Relaxed structures from a DFT study of Co on Ir's site at the 1/2⟨110⟩ edge dislocation in Ir (Fm-3m)

They can include metastable forms and reference structures, such as a clean host or a free molecule. Learned potentials proposed many of the starting structures, and made any amorphous part.

The defect in the perfect supercell (CoIr287, net moment 1.2 μB), relaxed in PBEsol with the first 48 atoms held:
288
Lattice="21.6691 0 0 10.8345 19.9043 0 0 0 9.383" pbc="T T T"
Ir 5.417 6.635 0
Ir 8.126 6.635 0
Ir 10.835 6.635 0
Ir 13.543 6.635 0
Ir 9.48 2.212 0.782
Ir 17.606 8.846 0.782
Ir 20.315 8.846 0.782
Ir 23.023 8.846 0.782
Ir 20.315 15.481 0.782
Ir 8.126 4.423 1.564
Ir 10.835 4.423 1.564
Ir 18.96 11.058 1.564
Ir 21.669 11.058 1.564
Ir 9.48 0 2.346
Ir 6.772 6.635 2.346
Ir 9.48 6.635 2.346
Ir 12.189 6.635 2.346
Ir 20.315 13.27 2.346
Ir 16.252 8.846 3.128
Ir 18.96 8.846 3.128
Ir 21.669 8.846 3.128
Ir 24.378 8.846 3.128
Ir 9.48 4.423 3.91
Ir 20.315 11.058 3.91
Ir 5.417 6.635 4.692
Ir 8.126 6.635 4.692
Ir 10.835 6.635 4.692
Ir 13.543 6.635 4.692
Ir 9.48 2.212 5.473
Ir 17.606 8.846 5.473
Ir 20.315 8.846 5.473
Ir 23.023 8.846 5.473
Ir 20.315 15.481 5.473
Ir 8.126 4.423 6.255
Ir 10.835 4.423 6.255
Ir 18.96 11.058 6.255
Ir 21.669 11.058 6.255
Ir 9.48 0 7.037
Ir 6.772 6.635 7.037
Ir 9.48 6.635 7.037
Ir 12.189 6.635 7.037
Ir 20.315 13.27 7.037
Ir 16.252 8.846 7.819
Ir 18.96 8.846 7.819
Ir 21.669 8.846 7.819
Ir 24.378 8.846 7.819
Ir 9.48 4.423 8.601
Ir 20.315 11.058 8.601
Ir 5.415 0 0
Ir 8.125 -0.001 0
Ir 10.835 -0.001 0
Ir 13.545 0 0
Ir 16.252 6.633 0.001
Ir 18.961 6.634 0.001
Ir 21.669 6.634 0.001
Ir 24.377 6.634 0.001
Ir 8.128 13.274 -0.001
Ir 16.251 13.27 0
Ir 18.96 13.27 0
Ir 21.669 13.27 0
Ir 24.379 13.27 0
Ir 27.089 13.272 -0.001
Ir 13.538 19.901 0.001
Ir 27.091 19.901 0.001
Ir 1.35 2.205 0.78
Ir 4.062 2.21 0.782
Ir 6.771 2.211 0.782
Ir 12.189 2.211 0.782
Ir 14.898 2.21 0.782
Ir 17.611 2.205 0.78
Ir 20.315 2.207 0.78
Ir 6.772 8.847 0.782
Ir 9.48 8.847 0.781
Ir 12.189 8.847 0.782
Ir 14.898 8.846 0.782
Ir 25.732 8.846 0.782
Ir 9.48 15.501 0.769
Ir 12.182 15.486 0.778
Ir 14.894 15.483 0.781
Ir 17.605 15.481 0.782
Ir 23.025 15.481 0.782
Ir 25.736 15.483 0.781
Ir 28.448 15.487 0.778
Ir 10.822 17.693 1.544
Ir 29.807 17.693 1.545
Ir 2.705 4.417 1.563
Ir 5.416 4.423 1.564
Ir 13.544 4.423 1.564
Ir 16.255 4.417 1.563
Ir 18.961 4.421 1.565
Ir 21.668 4.421 1.565
Ir 8.126 11.059 1.563
Ir 10.834 11.059 1.563
Ir 13.542 11.059 1.563
Ir 16.251 11.058 1.564
Ir 24.378 11.058 1.564
Ir 27.087 11.059 1.563
Ir 13.535 17.694 1.566
Ir 16.25 17.693 1.565
Ir 18.959 17.693 1.564
Ir 21.67 17.693 1.564
Ir 24.38 17.693 1.565
Ir 27.094 17.694 1.567
Ir 4.06 -0.001 2.345
Ir 6.771 0 2.346
Ir 12.19 0 2.346
Ir 14.9 -0.001 2.345
Ir 4.063 6.634 2.346
Ir 14.898 6.634 2.346
Ir 17.607 6.633 2.346
Ir 20.315 6.633 2.347
Ir 23.023 6.633 2.346
Ir 9.48 13.277 2.342
Ir 12.187 13.273 2.345
Ir 14.896 13.271 2.345
Ir 17.606 13.27 2.345
Ir 23.024 13.27 2.345
Ir 25.734 13.271 2.345
Ir 28.443 13.272 2.345
Ir 12.186 19.902 2.343
Ir 28.443 19.902 2.343
Ir 31.149 19.898 2.341
Ir 2.708 2.21 3.128
Ir 5.417 2.211 3.128
Ir 8.126 2.212 3.128
Ir 10.835 2.212 3.128
Ir 13.544 2.211 3.128
Ir 16.253 2.21 3.129
Ir 18.961 2.208 3.126
Ir 21.668 2.209 3.126
Ir 5.418 8.848 3.128
Ir 8.126 8.848 3.127
Ir 10.834 8.848 3.127
Ir 13.543 8.847 3.128
Ir 10.832 15.485 3.127
Ir 13.54 15.482 3.126
Ir 16.251 15.481 3.127
Ir 18.96 15.481 3.127
Ir 21.669 15.481 3.127
Ir 24.379 15.482 3.127
Ir 27.089 15.482 3.127
Ir 29.798 15.485 3.127
Ir 4.062 4.422 3.909
Ir 6.771 4.423 3.91
Ir 12.189 4.423 3.909
Ir 14.898 4.422 3.909
Ir 17.607 4.422 3.91
Ir 20.315 4.417 3.913
Ir 23.023 4.422 3.911
Ir 6.772 11.059 3.909
Ir 9.48 11.064 3.906
Ir 12.188 11.059 3.909
Ir 14.897 11.059 3.91
Ir 17.606 11.058 3.91
Ir 23.024 11.058 3.909
Ir 25.733 11.059 3.91
Ir 12.181 17.693 3.91
Ir 14.896 17.693 3.91
Ir 17.605 17.693 3.909
Ir 20.315 17.693 3.91
Ir 23.025 17.693 3.91
Ir 25.733 17.693 3.909
Ir 28.449 17.693 3.909
Ir 31.149 17.693 3.91
Ir 2.706 -0.002 4.693
Ir 5.416 -0.001 4.692
Ir 8.126 0 4.692
Ir 10.835 0 4.692
Ir 13.544 0 4.692
Ir 16.255 -0.002 4.693
Ir 16.252 6.634 4.692
Ir 18.961 6.633 4.692
Ir 21.669 6.633 4.692
Ir 24.377 6.633 4.692
Ir 8.127 13.272 4.693
Ir 10.834 13.273 4.693
Ir 13.542 13.271 4.691
Ir 16.251 13.27 4.692
Ir 18.96 13.27 4.691
Ir 21.669 13.27 4.691
Ir 24.378 13.27 4.691
Ir 27.087 13.271 4.691
Ir 10.832 19.901 4.692
Ir 29.798 19.9 4.692
Ir 1.352 2.208 5.474
Ir 4.061 2.21 5.474
Ir 6.771 2.211 5.474
Ir 12.189 2.211 5.474
Ir 14.899 2.21 5.474
Ir 17.608 2.208 5.474
Ir 20.315 2.204 5.478
Ir 6.772 8.848 5.473
Ir 9.48 8.848 5.472
Ir 12.188 8.848 5.473
Ir 14.897 8.847 5.473
Ir 25.732 8.847 5.473
Ir 9.481 15.488 5.479
Ir 12.187 15.483 5.476
Ir 14.895 15.482 5.474
Ir 17.605 15.481 5.474
Ir 23.024 15.481 5.473
Ir 25.735 15.482 5.474
Ir 28.443 15.483 5.476
Ir 2.708 4.422 6.256
Ir 5.417 4.423 6.255
Ir 13.544 4.423 6.255
Ir 16.253 4.422 6.256
Ir 18.961 4.422 6.256
Ir 21.669 4.422 6.256
Ir 8.127 11.06 6.254
Ir 10.834 11.06 6.254
Ir 13.54 11.064 6.257
Ir 16.251 11.058 6.256
Ir 24.378 11.058 6.255
Ir 27.09 11.063 6.257
Ir 10.822 17.693 6.274
Ir 13.536 17.692 6.252
Ir 16.25 17.693 6.254
Ir 18.96 17.692 6.255
Ir 21.67 17.693 6.255
Ir 24.38 17.693 6.255
Ir 27.094 17.691 6.253
Ir 29.807 17.693 6.276
Ir 4.059 -0.002 7.038
Ir 6.77 0 7.037
Ir 12.19 0 7.037
Ir 4.063 6.635 7.038
Ir 14.897 6.635 7.037
Ir 17.606 6.634 7.037
Ir 20.315 6.634 7.038
Ir 23.023 6.634 7.038
Ir 9.48 13.274 7.039
Ir 12.185 13.276 7.039
Ir 14.897 13.271 7.037
Ir 17.606 13.27 7.037
Ir 23.024 13.27 7.037
Ir 25.733 13.271 7.037
Ir 28.445 13.276 7.039
Ir 12.181 19.899 7.041
Ir 25.736 19.902 7.038
Ir 28.448 19.899 7.041
Ir 31.149 19.884 7.05
Ir 2.706 2.209 7.82
Ir 5.416 2.211 7.819
Ir 8.126 2.211 7.819
Ir 10.835 2.211 7.819
Ir 13.544 2.211 7.819
Ir 16.254 2.209 7.82
Ir 18.963 2.207 7.82
Ir 21.667 2.207 7.82
Ir 5.418 8.848 7.819
Ir 8.126 8.847 7.819
Ir 10.834 8.847 7.819
Ir 13.543 8.848 7.819
Ir 10.822 15.501 7.826
Ir 13.538 15.484 7.818
Ir 16.25 15.481 7.819
Ir 18.959 15.482 7.819
Ir 21.67 15.482 7.819
Ir 24.38 15.481 7.819
Ir 27.091 15.484 7.818
Ir 29.807 15.499 7.825
Ir 4.062 4.422 8.601
Ir 6.771 4.423 8.601
Ir 12.189 4.423 8.601
Ir 14.898 4.422 8.601
Ir 17.607 4.422 8.601
Ir 20.315 4.42 8.602
Ir 23.023 4.422 8.601
Ir 6.772 11.059 8.601
Ir 9.48 11.061 8.6
Ir 12.188 11.059 8.601
Ir 14.897 11.059 8.601
Ir 17.606 11.058 8.601
Ir 23.024 11.058 8.601
Ir 25.733 11.059 8.601
Ir 12.164 17.692 8.601
Ir 14.888 17.693 8.601
Ir 17.599 17.693 8.601
Ir 20.315 17.693 8.601
Ir 23.031 17.693 8.601
Ir 25.742 17.693 8.601
Ir 28.465 17.693 8.601
Co 31.149 17.692 8.601
Ir 10.832 13.274 9.382
Ir 13.541 13.272 9.382
Ir 10.823 19.886 9.377
Ir 29.807 19.885 9.377
